Relaxed structures from a DFT study of interstitial F at the threading edge (a-type) dislocation in GaN (P63mc)

They can include metastable forms and reference structures, such as a clean host or a free molecule. Learned potentials proposed many of the starting structures, and made any amorphous part.

The defect in the perfect supercell (FGa336N336, charge +1), relaxed in r2SCAN:
673
Lattice="17.5099 -19.2996 0 20.6935 19.2996 0 0 0 10.3674" pbc="T T T"
Ga 11.131 -11.942 0.001
Ga 17.51 -11.95 0.002
Ga 20.71 -11.928 -0.001
Ga 23.888 -11.941 0.001
Ga 12.728 -9.182 0
Ga 15.918 -9.185 0.004
Ga 19.102 -9.185 0.004
Ga 22.292 -9.182 0
Ga 17.51 -6.429 -0.001
Ga 6.377 1.835 -0.001
Ga 17.509 -17.579 0.066
Ga 15.784 -14.641 0.177
Ga 19.235 -14.64 0.178
N 22.304 -14.699 1.945
N 7.957 -6.432 1.949
N 27.062 -6.432 1.949
N 30.244 -6.433 1.948
N 6.367 -3.677 1.948
N 9.55 -3.675 1.949
N 12.734 -3.675 1.95
N 22.285 -3.675 1.949
N 25.469 -3.675 1.949
N 28.652 -3.676 1.948
N 31.835 -3.677 1.948
N 1.593 -0.923 1.942
N 4.777 -0.921 1.949
N 7.961 -0.919 1.949
N 11.144 -0.919 1.949
N 14.327 -0.918 1.949
N 17.51 -0.918 1.949
N 20.693 -0.918 1.948
N 23.876 -0.918 1.948
N 27.059 -0.918 1.948
N 30.242 -0.919 1.948
N 33.425 -0.921 1.949
N 36.609 -0.923 1.942
N 3.193 1.837 1.945
N 9.554 1.839 1.949
N 12.737 1.839 1.948
N 15.919 1.839 1.948
N 19.101 1.839 1.948
N 22.284 1.839 1.948
N 25.466 1.839 1.948
N 28.648 1.839 1.949
N 35.009 1.837 1.945
N 11.148 4.597 1.949
N 14.329 4.596 1.948
N 17.51 4.596 1.947
N 20.692 4.596 1.947
N 23.874 4.596 1.948
N 27.055 4.597 1.948
N 30.234 4.598 1.95
N 33.409 4.6 1.945
N 9.555 7.354 1.95
N 12.737 7.353 1.948
N 15.919 7.353 1.947
N 19.101 7.353 1.947
N 22.284 7.353 1.947
N 25.466 7.353 1.948
N 28.648 7.354 1.95
N 11.144 10.11 1.948
N 14.327 10.11 1.947
N 17.51 10.11 1.947
N 20.693 10.11 1.947
N 23.875 10.11 1.947
N 27.058 10.11 1.948
N 15.917 12.865 1.947
N 19.101 12.866 1.947
N 22.284 12.866 1.947
N 25.468 12.866 1.948
N 17.508 15.621 1.947
N 20.693 15.623 1.948
N 23.877 15.621 1.947
N 17.509 -17.462 2.01
N 11.136 -11.944 1.954
N 14.312 -11.933 1.951
N 17.51 -11.939 1.953
N 20.707 -11.933 1.951
N 23.883 -11.944 1.954
N 9.547 -9.188 1.95
N 12.728 -9.184 1.953
N 15.916 -9.187 1.957
N 19.104 -9.187 1.957
N 22.292 -9.183 1.953
N 25.472 -9.188 1.95
N 11.14 -6.43 1.95
N 14.325 -6.431 1.952
N 17.51 -6.431 1.953
N 20.694 -6.431 1.952
N 23.879 -6.43 1.95
N 15.918 -3.675 1.95
N 19.102 -3.675 1.95
N 6.372 1.839 1.952
N 31.83 1.839 1.952
N 7.969 4.598 1.95
N 15.877 -14.681 2.095
N 19.142 -14.681 2.096
Ga 14.265 -15.641 2.612
Ga 17.509 -15.609 2.645
Ga 20.754 -15.641 2.613
Ga 12.723 -12.86 2.594
Ga 22.297 -12.859 2.595
Ga 15.905 -12.804 2.615
Ga 19.114 -12.804 2.615
Ga 11.136 -10.104 2.591
Ga 14.316 -10.092 2.595
Ga 17.51 -10.092 2.597
Ga 20.704 -10.091 2.595
Ga 23.884 -10.103 2.591
Ga 27.065 -10.107 2.588
Ga 28.653 -7.352 2.587
Ga 9.549 -7.35 2.589
Ga 12.731 -7.344 2.591
Ga 15.917 -7.343 2.593
Ga 19.103 -7.343 2.593
Ga 22.289 -7.343 2.591
Ga 25.471 -7.349 2.589
Ga 4.778 -4.599 2.587
Ga 7.961 -4.596 2.587
Ga 11.143 -4.592 2.588
Ga 14.327 -4.591 2.589
Ga 17.51 -4.59 2.59
Ga 20.694 -4.59 2.589
Ga 23.878 -4.591 2.588
Ga 27.059 -4.594 2.587
Ga 30.241 -4.597 2.587
Ga 3.191 -1.847 2.586
Ga 6.374 -1.842 2.588
Ga 9.555 -1.838 2.588
Ga 12.737 -1.836 2.588
Ga 15.919 -1.836 2.588
Ga 19.102 -1.836 2.588
Ga 22.284 -1.836 2.587
Ga 25.466 -1.837 2.587
Ga 28.647 -1.839 2.587
Ga 31.828 -1.843 2.587
Ga 35.011 -1.848 2.586
Ga 1.622 0.902 2.588
Ga 4.791 0.911 2.59
Ga 7.969 0.917 2.589
Ga 11.148 0.919 2.588
Ga 14.329 0.92 2.587
Ga 17.511 0.92 2.587
Ga 20.692 0.92 2.587
Ga 23.874 0.92 2.587
Ga 27.054 0.919 2.587
Ga 30.233 0.916 2.588
Ga 33.411 0.91 2.589
Ga 36.58 0.902 2.588
Ga 6.388 3.677 2.59
Ga 9.562 3.676 2.588
Ga 12.74 3.676 2.587
Ga 15.92 3.677 2.586
Ga 19.101 3.677 2.586
Ga 22.282 3.676 2.586
Ga 25.463 3.676 2.587
Ga 28.641 3.676 2.588
Ga 31.814 3.677 2.59
Ga 7.968 6.436 2.59
Ga 11.148 6.434 2.588
Ga 14.329 6.434 2.586
Ga 17.51 6.433 2.586
Ga 20.692 6.433 2.586
Ga 23.874 6.433 2.586
Ga 27.055 6.434 2.588
Ga 30.235 6.436 2.59
Ga 12.736 9.19 2.587
Ga 15.918 9.19 2.586
Ga 19.101 9.189 2.586
Ga 22.283 9.189 2.586
Ga 25.466 9.19 2.587
Ga 28.648 9.192 2.588
Ga 14.325 11.946 2.586
Ga 17.509 11.945 2.586
Ga 20.692 11.945 2.586
Ga 23.876 11.945 2.586
Ga 27.06 11.947 2.587
Ga 15.914 14.7 2.586
Ga 19.1 14.699 2.586
Ga 22.286 14.7 2.586
Ga 20.693 17.455 2.586
N 14.271 -15.644 4.541
N 20.748 -15.644 4.541
N 12.732 -12.865 4.55
N 22.287 -12.865 4.55
N 15.911 -12.812 4.546
N 19.109 -12.811 4.546
N 11.14 -10.107 4.544
N 14.32 -10.097 4.549
N 20.7 -10.096 4.549
N 23.879 -10.106 4.544
N 27.062 -10.108 4.542
N 9.55 -7.351 4.542
N 25.469 -7.35 4.542
N 28.652 -7.352 4.54
N 12.732 -7.346 4.544
N 15.917 -7.348 4.545
N 19.102 -7.348 4.545
N 22.287 -7.346 4.544
N 4.778 -4.598 4.539
N 7.96 -4.595 4.54
N 11.143 -4.593 4.541
N 14.326 -4.593 4.542
N 17.51 -4.593 4.543
N 20.693 -4.593 4.542
N 23.877 -4.592 4.541
N 27.059 -4.594 4.54
N 30.242 -4.596 4.54
N 3.191 -1.846 4.539
N 6.372 -1.84 4.54
N 9.553 -1.838 4.541
N 12.736 -1.837 4.541
N 15.919 -1.837 4.541
N 19.102 -1.837 4.541
N 22.284 -1.837 4.54
N 25.467 -1.837 4.54
N 28.649 -1.839 4.54
N 31.831 -1.841 4.54
N 35.012 -1.846 4.539
N 1.622 0.897 4.531
N 4.784 0.914 4.543
N 7.965 0.918 4.541
N 11.146 0.919 4.541
N 14.328 0.919 4.54
N 17.51 0.92 4.54
N 20.692 0.919 4.54
N 23.875 0.919 4.54
N 27.057 0.919 4.54
N 30.238 0.917 4.541
N 33.418 0.914 4.543
N 36.581 0.897 4.531
N 6.383 3.676 4.544
N 9.559 3.676 4.541
N 12.738 3.676 4.54
N 15.919 3.676 4.539
N 19.101 3.676 4.539
N 22.283 3.676 4.539
N 25.464 3.676 4.54
N 28.644 3.676 4.541
N 31.819 3.675 4.544
N 7.963 6.434 4.543
N 11.145 6.434 4.541
N 14.328 6.434 4.54
N 17.51 6.434 4.539
N 20.692 6.434 4.539
N 23.875 6.434 4.539
N 27.058 6.434 4.541
N 30.24 6.434 4.543
N 12.735 9.191 4.54
N 15.918 9.191 4.539
N 19.101 9.191 4.539
N 22.284 9.191 4.539
N 25.467 9.191 4.54
N 28.65 9.191 4.541
N 14.325 11.947 4.539
N 17.509 11.947 4.539
N 20.693 11.947 4.539
N 23.877 11.947 4.539
N 27.061 11.947 4.54
N 15.914 14.702 4.539
N 19.1 14.704 4.539
N 22.286 14.704 4.539
N 20.693 17.462 4.54
N 17.509 -15.624 4.629
N 17.51 -10.101 4.553
Ga 17.509 -17.56 5.097
Ga 15.819 -14.65 5.074
Ga 19.2 -14.65 5.073
Ga 22.321 -14.699 5.197
Ga 11.131 -11.942 5.183
Ga 14.305 -11.921 5.2
Ga 17.51 -11.926 5.209
Ga 20.714 -11.921 5.2
Ga 23.888 -11.941 5.183
Ga 9.545 -9.187 5.181
Ga 12.725 -9.179 5.185
Ga 15.915 -9.179 5.187
Ga 19.105 -9.179 5.187
Ga 22.294 -9.178 5.185
Ga 25.474 -9.186 5.181
Ga 7.958 -6.433 5.18
Ga 11.139 -6.428 5.181
Ga 14.325 -6.427 5.183
Ga 17.51 -6.427 5.184
Ga 20.695 -6.427 5.183
Ga 23.881 -6.427 5.181
Ga 27.062 -6.432 5.179
Ga 30.244 -6.435 5.178
Ga 6.37 -3.68 5.179
Ga 9.552 -3.675 5.18
Ga 12.735 -3.674 5.18
Ga 15.918 -3.673 5.181
Ga 19.102 -3.672 5.181
Ga 22.285 -3.673 5.18
Ga 25.468 -3.674 5.179
Ga 28.65 -3.677 5.179
Ga 31.832 -3.681 5.178
Ga 1.602 -0.945 5.182
Ga 4.784 -0.927 5.18
Ga 7.965 -0.921 5.18
Ga 11.146 -0.919 5.18
Ga 14.328 -0.917 5.179
Ga 17.511 -0.917 5.179
Ga 20.693 -0.917 5.179
Ga 23.875 -0.918 5.179
Ga 27.057 -0.919 5.179
Ga 30.237 -0.922 5.179
Ga 33.418 -0.927 5.179
Ga 36.6 -0.945 5.182
Ga 3.204 1.827 5.192
Ga 6.38 1.836 5.181
Ga 9.559 1.838 5.18
Ga 12.739 1.839 5.179
Ga 15.92 1.839 5.179
Ga 19.101 1.839 5.178
Ga 22.283 1.839 5.178
Ga 25.464 1.839 5.179
Ga 28.644 1.838 5.18
Ga 31.822 1.836 5.181
Ga 34.998 1.827 5.192
Ga 7.976 4.598 5.182
Ga 11.151 4.597 5.18
Ga 14.33 4.596 5.178
Ga 17.511 4.596 5.178
Ga 20.692 4.595 5.178
Ga 23.872 4.596 5.178
Ga 27.051 4.596 5.18
Ga 30.227 4.597 5.182
Ga 33.391 4.6 5.197
Ga 9.558 7.355 5.181
Ga 12.738 7.353 5.179
Ga 15.919 7.352 5.178
Ga 19.101 7.352 5.178
Ga 22.283 7.352 5.178
Ga 25.464 7.353 5.179
Ga 28.645 7.355 5.181
Ga 11.145 10.11 5.179
Ga 14.327 10.108 5.178
Ga 17.509 10.107 5.178
Ga 20.692 10.107 5.178
Ga 23.875 10.108 5.178
Ga 27.057 10.109 5.179
Ga 15.916 12.862 5.178
Ga 19.1 12.862 5.177
Ga 22.285 12.862 5.178
Ga 25.469 12.863 5.178
Ga 17.504 15.612 5.178
Ga 20.693 15.614 5.177
Ga 23.881 15.613 5.178
Ga 17.51 -15.629 7.045
N 15.853 -14.679 7.011
N 19.166 -14.678 7.009
N 17.509 -17.513 7.072
N 22.292 -14.705 7.148
N 11.138 -11.946 7.136
N 23.881 -11.945 7.136
N 9.548 -9.189 7.134
N 12.732 -9.188 7.138
N 15.919 -9.193 7.14
N 19.1 -9.193 7.14
N 22.287 -9.188 7.138
N 25.471 -9.189 7.134
N 7.958 -6.433 7.133
N 11.141 -6.432 7.134
N 14.326 -6.434 7.136
N 17.51 -6.433 7.137
N 20.693 -6.433 7.136
N 23.878 -6.432 7.134
N 27.061 -6.432 7.133
N 30.244 -6.433 7.132
N 6.367 -3.676 7.132
N 9.551 -3.676 7.133
N 12.735 -3.676 7.134
N 15.918 -3.676 7.134
N 19.101 -3.676 7.134
N 22.285 -3.676 7.133
N 25.469 -3.675 7.133
N 28.652 -3.676 7.132
N 31.835 -3.676 7.132
N 1.594 -0.922 7.135
N 4.777 -0.919 7.133
N 7.96 -0.919 7.133
N 11.144 -0.919 7.133
N 14.327 -0.919 7.133
N 17.51 -0.919 7.132
N 20.693 -0.919 7.132
N 23.876 -0.918 7.132
N 27.059 -0.918 7.132
N 30.242 -0.919 7.132
N 33.426 -0.919 7.133
N 36.609 -0.922 7.135
N 3.184 1.84 7.145
N 6.37 1.838 7.134
N 9.553 1.838 7.133
N 12.736 1.839 7.132
N 15.919 1.839 7.132
N 19.101 1.839 7.131
N 22.284 1.839 7.131
N 25.467 1.839 7.132
N 28.649 1.839 7.133
N 31.832 1.838 7.134
N 35.019 1.839 7.144
N 7.965 4.596 7.135
N 11.146 4.596 7.133
N 14.328 4.596 7.132
N 17.51 4.596 7.131
N 20.692 4.596 7.131
N 23.874 4.596 7.131
N 27.056 4.596 7.133
N 30.238 4.596 7.135
N 33.42 4.595 7.148
N 9.554 7.354 7.134
N 12.736 7.353 7.132
N 15.919 7.353 7.131
N 19.101 7.353 7.131
N 22.284 7.353 7.131
N 25.466 7.353 7.132
N 28.649 7.353 7.134
N 11.144 10.11 7.132
N 14.327 10.109 7.131
N 17.51 10.109 7.13
N 20.693 10.109 7.13
N 23.876 10.11 7.131
N 27.059 10.11 7.132
N 15.917 12.866 7.131
N 19.101 12.866 7.13
N 22.285 12.866 7.131
N 25.468 12.866 7.132
N 17.508 15.621 7.131
N 20.693 15.622 7.13
N 23.878 15.621 7.131
N 17.51 -11.962 7.163
N 14.324 -11.946 7.152
N 20.695 -11.946 7.152
Ga 14.327 -15.618 7.766
Ga 20.692 -15.617 7.765
Ga 12.723 -12.861 7.779
Ga 15.91 -12.883 7.778
Ga 19.109 -12.883 7.778
Ga 22.296 -12.861 7.779
Ga 11.138 -10.105 7.775
Ga 14.323 -10.101 7.778
Ga 17.51 -10.107 7.783
Ga 20.697 -10.1 7.778
Ga 23.882 -10.105 7.775
Ga 27.064 -10.107 7.772
Ga 9.549 -7.35 7.772
Ga 28.653 -7.352 7.771
Ga 12.733 -7.347 7.774
Ga 15.918 -7.348 7.776
Ga 19.102 -7.348 7.776
Ga 22.287 -7.347 7.774
Ga 25.47 -7.349 7.772
Ga 4.778 -4.599 7.77
Ga 7.961 -4.596 7.771
Ga 11.143 -4.593 7.772
Ga 14.327 -4.592 7.773
Ga 17.51 -4.592 7.773
Ga 20.693 -4.592 7.773
Ga 23.877 -4.592 7.772
Ga 27.059 -4.594 7.771
Ga 30.241 -4.597 7.77
Ga 3.191 -1.846 7.769
Ga 6.373 -1.841 7.771
Ga 9.555 -1.838 7.771
Ga 12.737 -1.837 7.772
Ga 15.919 -1.836 7.772
Ga 19.102 -1.836 7.771
Ga 22.284 -1.836 7.771
Ga 25.466 -1.837 7.771
Ga 28.648 -1.839 7.771
Ga 31.829 -1.842 7.771
Ga 35.011 -1.846 7.769
Ga 1.6 0.912 7.766
Ga 4.787 0.915 7.774
Ga 7.967 0.917 7.772
Ga 11.148 0.919 7.771
Ga 14.329 0.92 7.771
Ga 17.511 0.92 7.771
Ga 20.692 0.92 7.77
Ga 23.874 0.92 7.771
Ga 27.055 0.919 7.771
Ga 30.236 0.917 7.771
Ga 33.416 0.914 7.773
Ga 36.603 0.912 7.766
Ga 6.381 3.674 7.774
Ga 9.559 3.676 7.772
Ga 12.739 3.676 7.771
Ga 15.92 3.676 7.77
Ga 19.101 3.676 7.77
Ga 22.283 3.676 7.77
Ga 25.463 3.676 7.771
Ga 28.643 3.676 7.772
Ga 31.821 3.674 7.774
Ga 7.966 6.436 7.774
Ga 11.147 6.434 7.771
Ga 14.329 6.433 7.77
Ga 17.51 6.433 7.77
Ga 20.692 6.433 7.769
Ga 23.874 6.433 7.77
Ga 27.055 6.434 7.771
Ga 30.236 6.435 7.774
Ga 12.736 9.19 7.771
Ga 15.918 9.189 7.77
Ga 19.101 9.189 7.769
Ga 22.284 9.189 7.769
Ga 25.466 9.19 7.77
Ga 28.649 9.192 7.772
Ga 14.325 11.946 7.77
Ga 17.509 11.945 7.769
Ga 20.692 11.945 7.769
Ga 23.877 11.945 7.77
Ga 27.06 11.947 7.771
Ga 15.914 14.7 7.77
Ga 19.1 14.699 7.769
Ga 22.286 14.7 7.769
Ga 20.693 17.453 7.769
F 17.518 -15.098 8.887
N 14.338 -15.616 9.735
N 20.68 -15.615 9.735
N 12.729 -12.864 9.731
N 15.909 -12.888 9.749
N 19.111 -12.888 9.75
N 22.29 -12.864 9.731
N 11.141 -10.108 9.728
N 14.325 -10.103 9.73
N 17.51 -10.117 9.734
N 20.694 -10.102 9.73
N 23.878 -10.107 9.728
N 27.062 -10.108 9.725
N 9.55 -7.351 9.726
N 15.919 -7.353 9.729
N 19.101 -7.353 9.729
N 25.469 -7.351 9.725
N 28.652 -7.352 9.724
N 12.734 -7.349 9.727
N 22.286 -7.349 9.727
N 4.777 -4.596 9.723
N 7.96 -4.594 9.724
N 11.143 -4.594 9.725
N 14.327 -4.595 9.726
N 17.51 -4.595 9.726
N 20.693 -4.595 9.726
N 23.877 -4.593 9.725
N 27.059 -4.594 9.724
N 30.243 -4.595 9.723
N 3.189 -1.841 9.722
N 6.369 -1.838 9.724
N 9.553 -1.838 9.724
N 12.736 -1.838 9.725
N 15.919 -1.838 9.725
N 19.101 -1.838 9.725
N 22.284 -1.838 9.724
N 25.467 -1.837 9.724
N 28.65 -1.838 9.724
N 31.833 -1.838 9.724
N 35.013 -1.841 9.722
N 1.59 0.918 9.724
N 4.776 0.921 9.726
N 7.962 0.918 9.725
N 11.145 0.919 9.724
N 14.328 0.919 9.724
N 17.51 0.919 9.723
N 20.693 0.919 9.723
N 23.875 0.919 9.723
N 27.058 0.919 9.724
N 30.241 0.918 9.725
N 33.426 0.92 9.726
N 36.612 0.918 9.724
N 6.375 3.673 9.726
N 9.555 3.676 9.725
N 12.737 3.676 9.724
N 15.919 3.676 9.723
N 19.101 3.676 9.723
N 22.284 3.676 9.723
N 25.466 3.676 9.723
N 28.647 3.676 9.725
N 31.827 3.672 9.726
N 7.962 6.434 9.727
N 11.145 6.433 9.724
N 14.327 6.434 9.723
N 17.51 6.434 9.723
N 20.693 6.434 9.723
N 23.875 6.434 9.723
N 27.058 6.434 9.724
N 30.241 6.434 9.727
N 12.735 9.191 9.723
N 15.918 9.191 9.723
N 19.101 9.191 9.722
N 22.284 9.191 9.723
N 25.468 9.191 9.723
N 28.651 9.191 9.725
N 14.325 11.947 9.723
N 17.509 11.947 9.722
N 20.693 11.948 9.722
N 23.877 11.948 9.723
N 27.061 11.948 9.724
N 15.915 14.703 9.723
N 19.1 14.704 9.723
N 22.286 14.704 9.723
N 20.693 17.46 9.722
N 17.509 -15.619 10.312
Ga 22.312 -14.7 10.36
Ga 14.31 -11.929 10.366
Ga 9.546 -9.187 10.365
Ga 25.474 -9.186 10.365
Ga 7.958 -6.433 10.363
Ga 11.141 -6.43 10.365
Ga 14.326 -6.43 10.366
Ga 20.694 -6.429 10.366
Ga 23.879 -6.429 10.364
Ga 27.062 -6.432 10.363
Ga 30.244 -6.434 10.362
Ga 6.37 -3.678 10.363
Ga 9.552 -3.676 10.363
Ga 12.736 -3.674 10.364
Ga 15.919 -3.673 10.364
Ga 19.102 -3.673 10.364
Ga 22.285 -3.674 10.364
Ga 25.468 -3.674 10.363
Ga 28.65 -3.677 10.362
Ga 31.832 -3.679 10.362
Ga 1.6 -0.942 10.358
Ga 4.782 -0.923 10.364
Ga 7.964 -0.921 10.363
Ga 11.146 -0.919 10.363
Ga 14.328 -0.918 10.363
Ga 17.511 -0.917 10.363
Ga 20.693 -0.917 10.363
Ga 23.875 -0.918 10.363
Ga 27.057 -0.919 10.363
Ga 30.238 -0.921 10.363
Ga 33.42 -0.923 10.363
Ga 36.602 -0.942 10.358
Ga 3.193 1.836 10.362
Ga 9.557 1.838 10.364
Ga 12.738 1.839 10.363
Ga 15.92 1.839 10.362
Ga 19.101 1.839 10.362
Ga 22.283 1.839 10.362
Ga 25.464 1.838 10.362
Ga 28.645 1.838 10.363
Ga 31.826 1.835 10.366
Ga 35.009 1.835 10.362
Ga 7.972 4.597 10.365
Ga 11.149 4.596 10.363
Ga 14.329 4.596 10.362
Ga 17.511 4.596 10.362
Ga 20.692 4.595 10.361
Ga 23.873 4.596 10.362
Ga 27.053 4.596 10.363
Ga 30.231 4.597 10.365
Ga 33.4 4.599 10.36
Ga 9.557 7.355 10.364
Ga 12.738 7.353 10.362
Ga 15.919 7.352 10.362
Ga 19.101 7.352 10.361
Ga 22.283 7.352 10.361
Ga 25.465 7.353 10.362
Ga 28.646 7.354 10.364
Ga 11.145 10.111 10.363
Ga 14.327 10.108 10.362
Ga 17.509 10.108 10.361
Ga 20.692 10.107 10.361
Ga 23.875 10.108 10.362
Ga 27.058 10.109 10.363
Ga 15.916 12.863 10.361
Ga 19.1 12.862 10.361
Ga 22.285 12.862 10.361
Ga 25.469 12.863 10.362
Ga 17.505 15.615 10.361
Ga 20.693 15.614 10.362
Ga 23.88 15.615 10.362
